Relaxed structures from a DFT study of F on O's site in amorphous In-Ga-Zn oxide (In:Ga:Zn = 3:1:2)

They can include metastable forms and reference structures, such as a clean host or a free molecule. Learned potentials proposed many of the starting structures, and made any amorphous part.

A periodic cell (FGa12In36O95Zn24, charge +1), relaxed in r2SCAN:
168
Lattice="13.0138 0 0 0 13.0138 0 0 0 13.0138" pbc="T T T"
O 12.226 2.792 0.057
O 2.147 0.77 0.156
In 8.627 4.298 0.297
O 10.752 0.131 0.395
O 3.379 3.177 0.37
In 5.37 4.218 0.402
O 4.812 9.663 0.381
O 7.567 12.928 0.464
O 2 8.134 0.598
O 4.662 12.905 0.579
Zn 10.191 9.055 0.654
In 1.358 10.053 0.963
O 7.005 3.058 1.229
Zn 12 11.863 1.206
Ga 9.233 12.624 1.228
In 1.108 6.41 1.319
O 9.602 10.787 1.343
O 12.427 5.125 1.396
Zn 10.778 6.143 1.497
O 7.482 8.353 1.699
Zn 2.881 12.917 1.705
Ga 12.355 3.301 1.827
O 4.673 7.263 1.826
Zn 6.16 12.724 1.866
In 5.564 9.085 2.145
O 9.074 5.282 2.169
O 12.575 10.176 2.176
In 2.756 3.294 2.347
O 10.324 7.853 2.297
O 2.667 11.089 2.295
O 4.858 4.349 2.54
Zn 8.299 10.103 2.47
O 2.443 5.352 2.553
O 0.813 2.712 2.668
O 10.83 2.816 2.721
O 6.446 10.933 2.737
O 12.576 12.914 2.785
O 9.198 0.195 2.992
O 3.122 1.281 3.066
Ga 4.688 6.101 3.238
O 0.41 7.136 3.162
In 8.358 7.194 3.219
In 6.297 3.042 3.275
O 6.156 0.86 3.425
In 12.038 8.591 3.44
Zn 1.042 1.049 3.674
In 11.032 0.972 3.699
In 9.704 4.149 3.892
F 4.547 9.267 4.041
O 6.352 6.571 4.051
Zn 12.792 11.434 4.105
O 8.213 9.285 4.232
O 8.021 3.022 4.321
In 2.74 10.753 4.34
In 1.6 6.034 4.434
O 0.76 9.73 4.538
In 8.015 0.85 4.649
In 4.401 0.81 4.731
O 3.659 6.551 4.727
O 8.94 5.973 4.804
In 6.443 10.637 4.839
O 1.502 12.384 4.83
O 4.945 2.883 5.031
O 11.447 4.76 4.998
O 12.638 1.486 5.127
O 11.114 11.711 5.134
O 10.975 8.399 5.231
O 1.468 4.186 5.293
O 4.555 11.729 5.252
In 9.714 10.188 5.481
O 8.03 11.765 5.549
O 9.83 1.522 5.592
Zn 3.151 3.452 5.725
Zn 7.147 5.853 5.664
O 2.812 1.538 5.932
In 12.662 3.384 6.025
In 4.423 7.998 5.974
In 10.527 6.383 6.06
O 1.157 7.203 6.202
Ga 1.045 9.041 6.194
O 2.921 9.577 6.212
O 6.695 0.99 6.329
O 6.074 9.308 6.439
Ga 1.585 0.304 6.467
In 11.158 0.256 6.659
O 6.59 4.541 6.957
In 5.737 2.668 7.067
Zn 9.648 2.701 7.265
O 7.811 6.849 7.264
O 3.748 4.129 7.448
O 9.874 4.672 7.356
O 9.252 9.429 7.371
In 4.149 11.101 7.427
O 0.027 12.875 7.38
Ga 7.548 8.618 7.477
O 12.953 9.53 7.545
In 7.57 12.518 7.52
O 11.583 2.211 7.698
Ga 0.414 6.492 7.714
O 2.675 12.497 7.743
O 0.121 4.643 7.79
O 11.627 6.916 7.781
O 4.607 7.23 7.865
O 9.562 12.582 7.896
Zn 5.077 5.419 7.968
Zn 11.107 8.839 8.089
O 5.844 11.872 8.4
O 1.391 2.137 8.512
In 8.015 5.042 8.541
O 8.238 2.818 8.648
In 0.35 11.278 8.57
In 2.065 4.144 8.674
O 4.899 1.806 8.767
Zn 2.984 1.075 8.979
In 11.189 4.925 9.018
O 1.726 6.44 9.04
Zn 3.206 7.708 9.038
O 3.72 9.786 9.026
Ga 12.691 1.967 9.237
O 7.127 9.078 9.219
O 6.057 4.853 9.638
O 11.679 11.13 9.726
Zn 10.136 12.239 9.733
Zn 5.392 0.14 9.896
O 9.396 5.659 9.952
O 10.612 8.654 9.958
O 1.702 11.453 10.012
O 10.133 1.083 10.214
Ga 8.525 1.952 10.239
Zn 4.987 3.202 10.154
O 11.969 3.381 10.269
In 5.388 9.373 10.292
O 3.097 3.694 10.373
In 8.749 9.39 10.412
O 7.157 0.731 10.604
O 12.167 6.099 10.552
O 0.825 8.882 10.552
Ga 2.399 9.87 10.644
O 12.874 0.789 10.674
O 3.577 0.537 10.824
Zn 0.868 7.006 10.867
O 3.438 8.289 10.925
O 8.986 11.29 10.994
Zn 5.906 6.012 11.101
O 5.636 11.279 11.234
In 10.381 6.985 11.305
In 12.107 9.817 11.259
O 5.97 7.857 11.632
Zn 7.422 12.09 11.642
In 1.377 12.682 11.626
In 11.226 1.461 11.891
O 5.4 2.498 11.986
O 8.756 2.649 11.995
Zn 2.726 4.528 12.008
In 12.306 4.593 12.063
O 8.909 8.281 12.196
O 1.188 5.635 12.3
O 4.291 5.677 12.319
O 2.695 10.844 12.292
Ga 3.775 1.494 12.446
O 11.64 8.33 12.631
Zn 7.096 1.716 12.678
O 10.358 5.38 12.705
O 0.056 11.224 12.67
Ga 4.448 11.297 12.67
O 7.026 5.522 12.76
In 3.969 7.708 12.869
Zn 7.345 7.476 12.975

A periodic cell (FGa12In36O95Zn24, charge +1), relaxed in HSE06:
168
Lattice="13.0138 0 0 0 13.0138 0 0 0 13.0138" pbc="T T T"
O 12.21 2.813 0.047
O 2.159 0.751 0.088
In 8.598 4.327 0.311
O 10.781 0.105 0.421
O 3.364 3.176 0.37
In 5.343 4.223 0.434
O 4.741 9.661 0.418
O 7.581 12.946 0.493
O 1.986 8.123 0.587
O 4.667 12.883 0.572
Zn 10.162 9.046 0.663
In 1.371 10.04 0.956
Zn 12.058 11.869 1.241
Ga 9.248 12.616 1.244
O 6.964 3.079 1.258
In 1.101 6.399 1.312
O 9.565 10.778 1.341
O 12.42 5.126 1.383
Zn 10.769 6.139 1.486
O 7.466 8.343 1.71
Zn 2.861 12.909 1.657
Ga 12.355 3.307 1.821
O 4.669 7.253 1.823
Zn 6.154 12.715 1.878
In 5.55 9.071 2.142
O 12.582 10.139 2.149
O 9.075 5.278 2.17
In 2.721 3.29 2.325
O 10.318 7.847 2.299
O 2.631 11.091 2.293
O 2.416 5.336 2.534
Zn 8.272 10.091 2.475
O 4.833 4.326 2.588
O 0.797 2.69 2.668
O 10.829 2.824 2.709
O 6.424 10.909 2.749
O 12.591 12.909 2.832
O 9.227 0.197 3.003
O 3.143 1.28 2.987
Ga 4.721 6.102 3.241
O 0.41 7.122 3.154
In 8.363 7.189 3.222
In 6.268 3.002 3.292
In 12.048 8.58 3.426
O 6.15 0.837 3.458
In 11.051 0.999 3.686
Zn 1.087 1.087 3.793
In 9.681 4.132 3.877
O 6.387 6.528 4.026
F 4.515 9.27 4.029
O 8.213 9.27 4.234
Zn 12.787 11.438 4.151
O 8.008 3.006 4.299
In 2.725 10.737 4.332
In 1.627 6.051 4.418
O 0.747 9.708 4.533
In 4.315 0.793 4.681
In 8.043 0.842 4.651
O 3.674 6.583 4.706
O 8.956 5.966 4.799
In 6.436 10.64 4.841
O 1.495 12.319 4.88
O 11.427 4.708 4.984
O 12.594 1.483 5.144
O 4.937 2.785 5.101
O 10.979 8.362 5.205
O 4.549 11.744 5.238
O 11.117 11.658 5.187
O 1.462 4.224 5.283
In 9.716 10.147 5.47
O 8.034 11.734 5.542
O 9.848 1.509 5.59
O 2.566 1.568 5.657
Zn 7.165 5.84 5.661
Zn 3.127 3.431 5.784
In 12.684 3.383 6.011
In 10.565 6.34 6.017
In 4.365 8.028 5.99
O 1.176 7.222 6.199
Ga 1.018 9.056 6.199
O 2.896 9.611 6.224
O 6.885 1.016 6.401
O 6.048 9.307 6.424
Ga 1.611 0.266 6.503
In 11.199 0.256 6.641
O 6.598 4.517 6.954
In 5.84 2.628 7.064
Zn 9.672 2.692 7.28
O 7.735 6.835 7.281
O 9.223 9.393 7.345
O 9.884 4.675 7.355
In 4.185 11.132 7.44
O 0.061 12.816 7.397
O 3.696 4.16 7.462
Ga 7.513 8.604 7.474
O 12.899 9.519 7.54
In 7.651 12.469 7.514
O 11.608 2.186 7.701
Ga 0.427 6.48 7.686
O 11.637 6.886 7.742
O 2.893 12.683 7.678
O 0.127 4.641 7.772
O 4.573 7.207 7.836
Zn 5.083 5.398 7.944
O 9.63 12.565 7.909
Zn 11.054 8.762 8.063
O 5.903 11.89 8.383
O 1.41 2.159 8.504
In 8.021 5.047 8.539
In 0.218 11.226 8.623
O 8.287 2.848 8.694
In 2.048 4.169 8.697
O 4.953 1.866 8.759
Zn 3.026 1.158 9.009
In 11.19 4.945 9.008
O 1.703 6.444 9.041
O 3.762 9.802 9.017
Zn 3.221 7.672 9.053
Ga 12.716 1.996 9.236
O 7.127 9.065 9.222
O 6.064 4.891 9.634
Zn 10.104 12.275 9.777
Zn 5.448 0.188 9.855
O 9.405 5.694 9.92
O 10.611 8.675 9.95
O 11.675 11.203 9.898
O 1.727 11.468 9.898
Zn 4.998 3.245 10.161
O 12.012 3.424 10.24
O 10.138 1.11 10.306
Ga 8.538 1.992 10.291
In 5.399 9.372 10.297
O 3.09 3.701 10.374
In 8.752 9.397 10.398
O 0.822 8.915 10.544
O 7.17 0.763 10.642
O 12.143 6.119 10.552
Ga 2.411 9.886 10.583
O 12.928 0.817 10.67
O 3.633 0.546 10.802
Zn 0.846 7.021 10.856
O 3.432 8.296 10.908
O 8.93 11.289 10.968
Zn 5.897 6.009 11.13
In 10.363 6.996 11.293
In 12.114 9.804 11.312
O 5.659 11.24 11.256
O 5.938 7.867 11.648
In 1.414 12.645 11.568
Zn 7.406 12.112 11.671
In 11.319 1.395 11.922
O 5.383 2.525 12.001
O 8.685 2.715 12.019
Zn 2.712 4.529 12.014
In 12.278 4.607 12.052
O 8.892 8.283 12.171
O 2.705 10.851 12.223
O 1.163 5.633 12.292
O 4.276 5.678 12.341
Ga 3.781 1.499 12.427
O 11.608 8.325 12.629
Zn 7.08 1.739 12.703
O 10.336 5.395 12.693
O 0.101 11.228 12.68
Ga 4.448 11.287 12.655
O 6.997 5.534 12.791
In 3.953 7.711 12.862
Zn 7.331 7.491 12.973

A periodic cell (FGa12In36O95Zn24, charge -1), relaxed in r2SCAN:
168
Lattice="13.0138 0 0 0 13.0138 0 0 0 13.0138" pbc="T T T"
O 2.093 0.817 0.026
O 12.221 2.784 0.044
Zn 7.258 7.553 0.07
O 3.325 3.173 0.282
In 8.599 4.338 0.314
In 5.345 4.21 0.403
O 10.756 0.082 0.462
O 1.966 8.106 0.5
O 4.744 9.662 0.499
O 7.556 12.961 0.523
O 4.608 12.905 0.569
In 1.233 9.988 0.802
Zn 10.539 9.217 0.887
Zn 12.121 11.917 1.236
O 7.008 3.135 1.279
In 1.113 6.398 1.298
O 9.384 10.714 1.3
Ga 9.216 12.552 1.282
O 12.432 5.104 1.372
Zn 10.794 6.142 1.487
Zn 2.713 12.943 1.598
Ga 12.363 3.285 1.819
O 7.16 8.23 1.841
O 4.493 7.243 1.9
O 12.318 9.989 1.906
Zn 6.099 12.754 1.909
O 2.244 11.202 2.126
O 9.12 5.268 2.171
In 2.715 3.238 2.266
O 10.333 7.811 2.328
Zn 7.959 9.957 2.251
O 4.681 4.205 2.481
O 2.353 5.287 2.539
In 4.843 9.236 2.503
O 0.792 2.639 2.67
O 10.84 2.806 2.714
O 6.297 10.944 2.74
O 12.634 12.85 2.857
O 9.242 0.183 3.018
O 3.133 1.235 2.962
O 0.416 7.126 3.14
Ga 4.666 5.99 3.211
In 8.315 7.159 3.168
O 6.186 0.964 3.415
In 6.335 3.297 3.376
In 12.047 8.577 3.471
In 11.069 0.964 3.688
Zn 1.167 1.072 3.838
O 6.438 5.684 3.816
In 9.725 4.15 3.891
In 2.85 10.593 4.11
O 8.275 9.303 4.158
Zn 12.879 11.493 4.268
O 8.072 3.025 4.374
In 1.618 6.024 4.416
F 5.755 8.335 4.361
O 0.666 9.701 4.463
In 4.399 0.784 4.629
In 8.024 0.862 4.628
O 3.69 6.497 4.732
O 8.956 6.017 4.789
In 6.513 10.558 4.817
O 1.651 12.207 4.858
O 11.466 4.743 4.991
O 12.615 1.465 5.123
O 4.942 2.824 5.099
O 11.158 11.693 5.19
O 1.466 4.201 5.323
O 10.999 8.383 5.269
O 4.673 11.752 5.258
In 9.719 10.18 5.414
O 8.073 11.751 5.525
O 2.582 1.543 5.604
O 9.861 1.513 5.607
Zn 7.158 5.764 5.612
Zn 3.146 3.42 5.737
In 12.685 3.366 6.03
In 10.561 6.381 6.022
In 4.36 8.044 5.984
Ga 1.03 9.062 6.136
O 1.126 7.213 6.161
O 2.881 9.575 6.218
O 6.859 1.008 6.395
Ga 1.749 0.163 6.468
O 5.99 9.516 6.635
In 11.236 0.271 6.656
O 6.605 4.504 6.972
In 5.809 2.619 7.075
O 7.648 6.874 7.198
Zn 9.644 2.689 7.255
O 9.866 4.684 7.335
O 9.201 9.435 7.321
O 0.148 12.799 7.323
O 3.721 4.126 7.441
In 4.323 11.098 7.377
Ga 7.491 8.653 7.497
O 12.889 9.477 7.493
In 7.656 12.449 7.497
O 11.619 2.196 7.705
Ga 0.401 6.526 7.69
O 3.026 12.689 7.679
O 0.107 4.672 7.779
O 11.604 6.914 7.784
O 4.577 7.202 7.831
Zn 5.08 5.398 7.927
O 9.642 12.598 7.896
Zn 10.998 8.812 8.056
O 1.417 2.174 8.536
In 8.008 5.073 8.524
In 0.246 11.191 8.549
O 5.962 11.886 8.483
O 8.288 2.855 8.694
In 2.052 4.196 8.667
O 4.967 1.869 8.799
Zn 3.042 1.165 8.998
In 11.177 4.974 9.009
O 1.698 6.471 9.03
Zn 3.234 7.683 9.05
O 3.764 9.818 9.001
Ga 12.713 2.008 9.252
O 7.141 9.004 9.276
O 6.064 4.913 9.636
O 11.635 11.176 9.749
Zn 10.08 12.268 9.749
O 1.732 11.492 9.841
Zn 5.452 0.181 9.886
O 9.381 5.706 9.924
O 10.555 8.682 9.954
Zn 5.027 3.263 10.176
O 11.987 3.432 10.242
O 10.13 1.101 10.274
Ga 8.528 1.987 10.29
O 3.127 3.74 10.339
In 5.393 9.399 10.292
O 0.807 8.945 10.501
In 8.696 9.389 10.537
Ga 2.42 9.902 10.531
O 12.132 6.146 10.561
O 7.172 0.765 10.672
O 12.872 0.804 10.657
O 3.632 0.542 10.792
Zn 0.838 7.059 10.868
O 3.415 8.293 10.905
O 8.95 11.318 11.003
Zn 5.934 6.05 11.123
In 12.047 9.814 11.223
In 10.332 7.006 11.339
O 5.663 11.242 11.31
In 1.407 12.662 11.515
O 5.934 7.897 11.666
Zn 7.405 12.121 11.713
In 11.25 1.388 11.94
O 5.418 2.512 12.003
O 8.743 2.685 12.034
Zn 2.716 4.558 11.974
In 12.286 4.599 12.048
O 8.85 8.226 12.237
O 2.693 10.855 12.173
O 1.164 5.639 12.262
O 4.287 5.689 12.317
Ga 3.779 1.49 12.416
O 11.641 8.325 12.596
O 0.016 11.271 12.578
O 10.353 5.375 12.698
Ga 4.428 11.266 12.704
Zn 7.111 1.747 12.76
O 6.995 5.552 12.777
In 4.006 7.726 12.876

A periodic cell (FGa12In36O95Zn24, charge -1), relaxed in HSE06:
168
Lattice="13.0138 0 0 0 13.0138 0 0 0 13.0138" pbc="T T T"
O 12.179 2.808 0.031
Zn 7.27 7.534 0.028
O 3.328 3.157 0.287
In 8.588 4.354 0.32
In 5.338 4.198 0.412
O 10.765 0.053 0.478
O 1.967 8.105 0.522
O 4.712 9.665 0.529
O 7.566 12.958 0.538
O 4.611 12.891 0.569
In 1.239 9.985 0.797
Zn 10.577 9.254 0.956
O 6.991 3.147 1.295
In 1.115 6.39 1.294
O 9.356 10.708 1.336
Zn 12.145 11.911 1.268
Ga 9.22 12.542 1.305
O 12.434 5.111 1.361
Zn 10.796 6.145 1.463
Zn 2.725 12.95 1.578
Ga 12.367 3.297 1.803
O 7.274 8.153 1.804
O 4.497 7.285 1.92
O 12.335 9.975 1.931
Zn 6.103 12.733 1.917
O 2.198 11.225 2.118
O 9.141 5.259 2.166
Zn 7.897 9.923 2.236
In 2.715 3.238 2.257
O 10.385 7.802 2.351
O 4.675 4.221 2.488
O 2.332 5.268 2.52
In 4.665 9.292 2.536
O 0.797 2.619 2.619
O 10.859 2.82 2.719
O 6.244 10.906 2.745
O 12.603 12.852 2.895
O 9.256 0.2 3.028
O 3.127 1.238 2.959
O 0.447 7.124 3.144
Ga 4.705 6.018 3.21
In 8.385 7.166 3.172
O 6.184 0.947 3.429
In 6.323 3.303 3.381
In 12.078 8.555 3.495
In 11.066 0.999 3.697
Zn 1.154 1.081 3.837
O 6.437 5.66 3.837
In 9.719 4.145 3.877
In 2.779 10.607 4.119
O 8.263 9.298 4.162
O 8.074 3.018 4.338
F 5.702 8.381 4.326
Zn 12.842 11.501 4.311
In 1.649 6.017 4.403
O 0.651 9.708 4.495
In 4.384 0.775 4.612
In 8.03 0.871 4.623
O 3.696 6.521 4.712
O 8.968 6.013 4.786
In 6.498 10.558 4.809
O 1.63 12.209 4.866
O 11.45 4.717 4.99
O 12.614 1.479 5.127
O 4.941 2.793 5.105
O 11.135 11.656 5.244
O 1.462 4.191 5.282
O 10.993 8.36 5.265
O 4.684 11.773 5.282
In 9.697 10.157 5.411
O 8.053 11.743 5.519
O 2.579 1.524 5.602
O 9.874 1.51 5.599
Zn 7.173 5.75 5.62
Zn 3.131 3.398 5.758
In 12.691 3.369 6.021
In 10.578 6.353 6.008
In 4.347 8.057 5.975
O 1.133 7.208 6.149
Ga 1.038 9.054 6.155
O 2.877 9.573 6.227
O 6.956 1.057 6.423
Ga 1.747 0.154 6.474
O 5.979 9.508 6.616
In 11.23 0.268 6.658
O 6.617 4.481 6.982
In 5.819 2.61 7.055
O 7.608 6.86 7.212
Zn 9.662 2.688 7.277
O 9.876 4.688 7.335
O 9.186 9.405 7.306
O 0.14 12.777 7.308
O 3.699 4.148 7.435
In 4.337 11.106 7.387
Ga 7.468 8.64 7.486
O 12.903 9.48 7.508
In 7.675 12.451 7.477
O 11.632 2.181 7.707
Ga 0.423 6.502 7.669
O 3.02 12.674 7.678
O 0.132 4.657 7.758
O 11.628 6.889 7.753
O 4.545 7.191 7.799
Zn 5.089 5.395 7.915
O 9.646 12.611 7.907
Zn 11.008 8.779 8.018
In 8.012 5.065 8.531
O 5.977 11.922 8.454
O 1.427 2.174 8.552
In 0.227 11.197 8.557
O 8.336 2.877 8.74
In 2.057 4.189 8.675
O 4.972 1.892 8.774
Zn 3.052 1.152 8.993
In 11.18 4.994 9.001
O 1.694 6.468 9.023
O 3.788 9.827 9.015
Zn 3.241 7.676 9.053
Ga 12.722 2.027 9.26
O 7.121 9.023 9.255
O 6.063 4.926 9.63
O 11.667 11.232 9.808
O 1.718 11.481 9.839
Zn 10.083 12.29 9.762
Zn 5.488 0.22 9.864
O 9.395 5.729 9.89
O 10.583 8.705 9.917
Zn 5.022 3.272 10.169
O 12.022 3.475 10.213
O 10.144 1.113 10.335
Ga 8.547 2.004 10.329
O 3.13 3.771 10.342
In 5.397 9.388 10.308
O 0.808 8.948 10.527
In 8.718 9.403 10.452
Ga 2.424 9.899 10.528
O 12.116 6.164 10.562
O 7.188 0.778 10.693
O 12.901 0.832 10.675
O 3.672 0.545 10.774
Zn 0.836 7.05 10.85
O 3.407 8.289 10.905
O 8.93 11.312 10.966
Zn 5.905 6.032 11.14
In 12.051 9.816 11.218
In 10.32 7.025 11.316
O 5.682 11.206 11.332
In 1.403 12.637 11.512
O 5.892 7.886 11.672
Zn 7.411 12.12 11.718
In 11.298 1.338 11.973
O 5.413 2.519 12.006
Zn 2.712 4.555 11.992
In 12.263 4.613 12.034
O 8.711 2.715 12.058
O 8.793 8.2 12.098
O 2.702 10.854 12.159
O 1.145 5.631 12.262
Ga 3.787 1.485 12.398
O 4.274 5.688 12.36
O 11.576 8.371 12.586
O 0.029 11.265 12.596
O 10.338 5.395 12.68
Ga 4.433 11.257 12.699
Zn 7.109 1.754 12.778
O 6.979 5.527 12.771
In 4.009 7.731 12.888
O 2.108 0.803 13.003
